Relaxed structures from a DFT study of these cases:
- Hf on Al's site in HfAl (Cmcm)
- interstitial Hf in HfAl (Cmcm)
- Hf on Al's site paired with interstitial Al in HfAl (Cmcm)
- Hf vacancy in HfAl (Cmcm)
- Al vacancy in HfAl (Cmcm)
- Al on Hf's site in HfAl (Cmcm)

They can include metastable forms and reference structures, such as a clean host or a free molecule. Learned potentials proposed many of the starting structures, and made any amorphous part.

A periodic cell (Al49Hf47), relaxed in r2SCAN:
96
Lattice="-9.7495 0 8.5434 -9.7495 0 -8.5434 0 -10.8201 -8.5434" pbc="T T T"
Al -11.403 -10.053 -13.881
Al -7.964 -10.045 -13.862
Hf -9.679 -9.094 -11.748
Hf -13 -9.028 -11.748
Al -6.499 -8.745 -11.748
Al -9.732 -6.188 -11.748
Al -14.58 -10.067 -9.623
Al -11.403 -10.053 -9.615
Al -7.964 -10.045 -9.633
Al -5.033 -10.045 -9.633
Hf -14.617 -7.181 -9.615
Hf -11.364 -7.177 -9.624
Hf -8.117 -7.175 -9.615
Hf -4.88 -7.175 -9.615
Al -9.749 -4.662 -9.613
Hf -9.757 -1.786 -9.62
Hf -16.248 -9.067 -7.57
Hf -9.725 -9.062 -7.519
Hf -3.272 -9.062 -7.518
Al -16.248 -6.187 -7.471
Al -12.989 -6.175 -7.483
Al -9.758 -6.175 -7.469
Al -6.499 -6.187 -7.481
Al -3.239 -6.175 -7.469
Hf -11.373 -3.64 -7.476
Hf -8.124 -3.65 -7.48
Al -11.373 -0.761 -7.476
Al -8.143 -0.757 -7.484
Hf -13.022 -9.062 -7.434
Hf -6.499 -9.066 -7.383
Hf -6.498 -1.841 -5.416
Al -11.343 -10.053 -5.337
Al -8.166 -10.067 -5.33
Al -4.831 -10.067 -5.33
Al -14.782 -10.045 -5.319
Hf -17.867 -7.175 -5.337
Hf -14.63 -7.175 -5.337
Hf -11.383 -7.177 -5.329
Hf -8.129 -7.181 -5.338
Hf -4.868 -7.181 -5.338
Hf -1.614 -7.177 -5.329
Al -12.997 -4.662 -5.34
Al -6.498 -4.682 -5.344
Al -16.248 -4.638 -5.349
Al -9.749 -4.631 -5.341
Al -3.248 -4.631 -5.341
Hf -12.99 -1.786 -5.333
Hf -9.719 -1.715 -5.308
Hf -13.068 -9.095 -3.205
Hf -6.499 -9.088 -3.204
Hf -9.746 -9.028 -3.205
Al -13.014 -6.188 -3.204
Al -9.749 -6.153 -3.205
Al -6.498 -6.195 -3.205
Al -3.249 -6.153 -3.205
Al -16.248 -6.095 -3.204
Hf -8.11 -3.658 -3.205
Hf -4.888 -3.657 -3.204
Hf -17.877 -3.64 -3.205
Hf -14.619 -3.64 -3.204
Hf -11.374 -3.642 -3.205
Hf -1.623 -3.642 -3.204
Al -14.613 -0.766 -3.204
Al -11.395 -0.75 -3.204
Al -7.995 -0.775 -3.205
Al -5.002 -0.775 -3.204
Al -11.343 -10.053 -1.072
Al -8.166 -10.067 -1.079
Hf -11.383 -7.177 -1.08
Hf -8.129 -7.181 -1.071
Al -12.997 -4.662 -1.07
Al -6.499 -4.682 -1.065
Al -16.248 -4.638 -1.06
Al -9.749 -4.631 -1.068
Al -3.248 -4.631 -1.068
Hf -12.99 -1.786 -1.076
Hf -16.248 -1.741 -1.058
Hf -9.719 -1.715 -1.101
Hf -3.278 -1.715 -1.101
Hf -6.499 -1.84 -0.993
Hf -9.725 -9.062 1.109
Al -9.758 -6.175 1.06
Hf -14.622 -3.65 1.063
Hf -11.373 -3.64 1.067
Hf -8.124 -3.65 1.071
Hf -4.873 -3.65 1.071
Al -14.604 -0.758 1.059
Al -11.373 -0.761 1.067
Al -8.142 -0.758 1.075
Al -4.855 -0.757 1.075
Al -9.749 -4.662 3.204
Hf -9.757 -1.786 3.211
Hf -13.028 -1.715 3.236
Hf -6.498 -1.741 3.193
Al -11.351 -0.75 5.339
Al -8.133 -0.766 5.339

A periodic cell (Al47Hf49), relaxed in r2SCAN:
96
Lattice="-9.7495 0 8.5434 -9.7495 0 -8.5434 0 -10.8201 -8.5434" pbc="T T T"
Al -11.349 -10.054 -13.873
Al -8.141 -10.081 -13.904
Hf -6.499 -9.178 -11.748
Hf -12.997 -9.054 -11.748
Hf -9.697 -9.01 -11.748
Al -9.679 -6.155 -11.748
Al -14.614 -10.061 -9.619
Al -11.349 -10.054 -9.622
Al -8.141 -10.081 -9.591
Al -4.857 -10.081 -9.591
Hf -14.62 -7.173 -9.619
Hf -11.354 -7.167 -9.637
Al -9.76 -4.644 -9.6
Hf -9.75 -1.764 -9.616
Hf -8.151 -7.187 -9.528
Hf -4.847 -7.187 -9.528
Hf -16.248 -9.066 -7.508
Hf -12.992 -9.049 -7.493
Hf -9.755 -9.049 -7.46
Hf -3.242 -9.049 -7.46
Al -16.248 -6.164 -7.515
Al -12.964 -6.162 -7.496
Al -9.783 -6.162 -7.456
Al -3.215 -6.162 -7.456
Hf -11.373 -3.623 -7.476
Al -8.135 -0.762 -7.482
Al -11.373 -0.747 -7.476
Hf -6.499 -9.066 -7.444
Al -6.499 -6.164 -7.437
Hf -8.135 -3.643 -7.445
Al -14.606 -10.081 -5.361
Hf -17.9 -7.186 -5.424
Hf -14.596 -7.186 -5.424
Al -16.248 -4.636 -5.397
Al -12.987 -4.644 -5.353
Al -11.398 -10.054 -5.33
Al -8.133 -10.06 -5.333
Al -4.864 -10.06 -5.333
Hf -11.393 -7.167 -5.316
Hf -8.127 -7.173 -5.333
Hf -4.871 -7.173 -5.333
Hf -1.604 -7.167 -5.316
Al -9.769 -4.654 -5.331
Al -3.228 -4.654 -5.331
Al -6.499 -4.644 -5.324
Hf -12.997 -1.764 -5.337
Hf -9.753 -1.778 -5.349
Hf -6.499 -1.756 -5.334
Hf -9.75 -9.054 -3.204
Hf -6.499 -9.057 -3.205
Hf -13.05 -9.01 -3.204
Hf -16.249 -6.27 -3.205
Al -13.068 -6.155 -3.205
Al -9.736 -6.173 -3.205
Al -6.499 -6.17 -3.205
Al -3.261 -6.173 -3.205
Hf -11.385 -3.659 -3.204
Hf -1.613 -3.659 -3.205
Hf -17.865 -3.636 -3.205
Hf -14.632 -3.636 -3.205
Hf -8.135 -3.646 -3.205
Hf -4.862 -3.646 -3.205
Al -14.631 -0.759 -3.204
Al -11.354 -0.758 -3.204
Al -8.158 -0.768 -3.205
Al -4.84 -0.768 -3.205
Al -11.398 -10.054 -1.079
Al -8.133 -10.06 -1.076
Hf -11.393 -7.167 -1.094
Hf -8.127 -7.173 -1.076
Al -9.769 -4.654 -1.078
Al -3.228 -4.654 -1.078
Al -12.987 -4.644 -1.057
Al -6.499 -4.643 -1.085
Hf -12.997 -1.764 -1.072
Hf -9.753 -1.778 -1.06
Hf -6.499 -1.756 -1.075
Hf -3.245 -1.778 -1.06
Al -16.248 -4.636 -1.013
Hf -16.248 -1.748 -1.049
Al -9.783 -6.162 1.047
Hf -8.135 -3.643 1.036
Hf -4.862 -3.643 1.036
Hf -9.755 -9.049 1.051
Hf -14.612 -3.643 1.098
Hf -11.373 -3.623 1.067
Al -14.612 -0.762 1.062
Al -8.135 -0.762 1.073
Al -4.863 -0.762 1.073
Al -11.373 -0.747 1.067
Al -9.76 -4.644 3.191
Hf -12.995 -1.778 3.194
Hf -9.75 -1.764 3.207
Hf -6.499 -1.748 3.183
Al -11.393 -0.758 5.339
Al -8.116 -0.759 5.339
